Relaxed point defects in OsSe2 (Pnnm)

Each is one defect in a periodic cell, named by the atoms that it adds and removes. Nearby atoms may have rearranged, and its site needn't be the most stable one. Unless it was free, the lattice is the bulk crystal's, which may come from another functional.

One interstitial H atom (HOs16Se32, charge +1), relaxed in r2SCAN:
49
Lattice="-9.7829 0 0 -4.8914 -5.9836 7.6053 -4.8914 5.9836 7.6053" pbc="T T T"
H -1.659 0.02 0.027
Se -8.344 -0.75 1.916
Se -3.451 -0.749 1.917
Se -6.239 0.798 1.89
Se -1.348 0.829 2.001
Se -10.78 -2.206 3.816
Se -5.892 -2.202 3.798
Os -9.727 0.027 3.825
Os -4.853 0.025 3.8
Se -8.685 2.261 3.809
Se -3.805 2.258 3.806
Os -12.187 -2.97 5.707
Os -7.288 -2.961 5.699
Se -13.232 -0.74 5.702
Se -8.334 -0.739 5.717
Se -11.132 0.793 5.713
Se -6.242 0.79 5.701
Os -12.186 3.017 5.71
Os -7.288 3.016 5.702
Os -9.717 -5.957 7.608
Os -4.948 -5.959 7.601
Se -13.604 -3.711 7.603
Se -8.683 -3.721 7.604
Se -10.788 -2.205 7.608
Se -5.904 -2.192 7.607
Os -14.627 0.025 7.606
Os -9.735 0.023 7.606
Se -13.566 2.243 7.604
Se -8.686 2.251 7.605
Se -5.878 3.72 7.605
Se -10.774 3.776 7.609
Os -12.186 -2.97 9.504
Os -7.283 -2.962 9.512
Se -13.232 -0.74 9.513
Se -8.331 -0.741 9.499
Se -11.132 0.791 9.496
Se -6.243 0.79 9.509
Os -12.184 3.014 9.503
Os -7.286 3.017 9.51
Se -15.674 -2.201 11.419
Se -10.781 -2.206 11.4
Os -14.636 0.025 11.413
Os -9.732 0.03 11.389
Se -13.588 2.256 11.404
Se -8.686 2.261 11.399
Se -11.134 0.824 13.213
Se -18.121 -0.746 13.3
Se -13.234 -0.748 13.299
Se -16.021 0.799 13.319

One interstitial H atom (HOs16Se32, charge -1), loosely relaxed in r2SCAN:
49
Lattice="-9.7829 0 0 -4.8914 -5.9836 7.6053 -4.8914 5.9836 7.6053" pbc="T T T"
Se -8.41 -0.797 1.915
Se -3.508 -0.782 1.913
Se -1.406 0.763 1.881
Se -6.252 0.769 1.954
Se -10.839 -2.231 3.773
Se -5.954 -2.245 3.816
Os -9.793 -0.005 3.793
Os -4.901 -0.026 3.826
Se -8.741 2.221 3.801
Se -3.845 2.211 3.808
Os -12.191 -2.987 5.65
Os -7.377 -3.006 5.692
Se -13.289 -0.796 5.721
Se -8.401 -0.786 5.703
Se -11.19 0.758 5.696
Se -6.299 0.751 5.716
Os -12.234 2.986 5.701
Os -7.359 2.974 5.714
H -12.293 -4.957 7.603
Se -13.39 -3.966 7.609
Se -8.737 -3.76 7.603
Se -5.915 -2.277 7.603
Se -10.824 -2.23 7.604
Os -9.795 -0.009 7.602
Os -4.893 0.012 7.598
Se -13.627 2.214 7.604
Se -8.756 2.213 7.602
Se -5.969 3.724 7.603
Se -10.842 3.757 7.602
Os -4.953 5.908 7.604
Os -9.79 5.983 7.603
Os -7.374 -3.002 9.515
Se -13.29 -0.801 9.485
Se -8.402 -0.783 9.506
Se -11.193 0.755 9.503
Se -6.299 0.752 9.482
Os -12.229 2.984 9.504
Os -7.355 2.976 9.494
Os -12.196 -2.984 9.555
Se -15.741 -2.243 11.398
Se -10.833 -2.23 11.442
Os -14.684 -0.022 11.383
Os -9.792 -0.006 11.41
Se -13.63 2.209 11.39
Se -8.737 2.22 11.398
Se -18.192 -0.793 13.297
Se -13.292 -0.782 13.297
Se -16.037 0.768 13.256
Se -11.189 0.764 13.32

One interstitial H atom (HOs16Se32, atomic moments summing to 0.9 μB), loosely relaxed in r2SCAN:
49
Lattice="-9.7829 0 0 -4.8914 -5.9836 7.6053 -4.8914 5.9836 7.6053" pbc="T T T"
Se -8.402 -0.805 1.917
Se -3.506 -0.785 1.904
Se -1.403 0.749 1.888
Se -6.265 0.764 1.945
Se -10.834 -2.235 3.78
Se -5.942 -2.248 3.81
Os -9.787 -0.014 3.796
Os -4.893 -0.023 3.814
Se -8.736 2.219 3.803
Se -3.842 2.21 3.804
Os -12.189 -2.988 5.655
Os -7.349 -3.007 5.698
Se -13.277 -0.791 5.71
Se -8.394 -0.781 5.695
Se -11.181 0.753 5.701
Se -6.291 0.752 5.704
Os -12.228 2.977 5.697
Os -7.346 2.974 5.712
H -12.421 -4.95 7.608
Se -13.476 -3.886 7.607
Se -8.743 -3.765 7.601
Se -10.818 -2.235 7.605
Se -5.997 -2.209 7.603
Os -9.78 -0.014 7.602
Os -4.895 -0.014 7.601
Se -13.622 2.208 7.601
Se -8.749 2.216 7.601
Se -10.842 3.749 7.604
Se -5.958 3.722 7.606
Os -4.928 5.904 7.604
Os -9.807 5.981 7.602
Os -7.346 -3.004 9.506
Se -13.274 -0.792 9.499
Se -8.395 -0.778 9.514
Se -11.181 0.752 9.5
Se -6.292 0.754 9.497
Os -12.227 2.974 9.505
Os -7.348 2.974 9.495
Os -12.193 -2.985 9.551
Se -15.725 -2.247 11.401
Se -10.83 -2.234 11.433
Os -14.673 -0.021 11.391
Os -9.787 -0.013 11.409
Se -13.627 2.21 11.395
Se -8.734 2.218 11.399
Se -18.186 -0.802 13.293
Se -13.288 -0.785 13.307
Se -16.047 0.763 13.26
Se -11.187 0.75 13.315
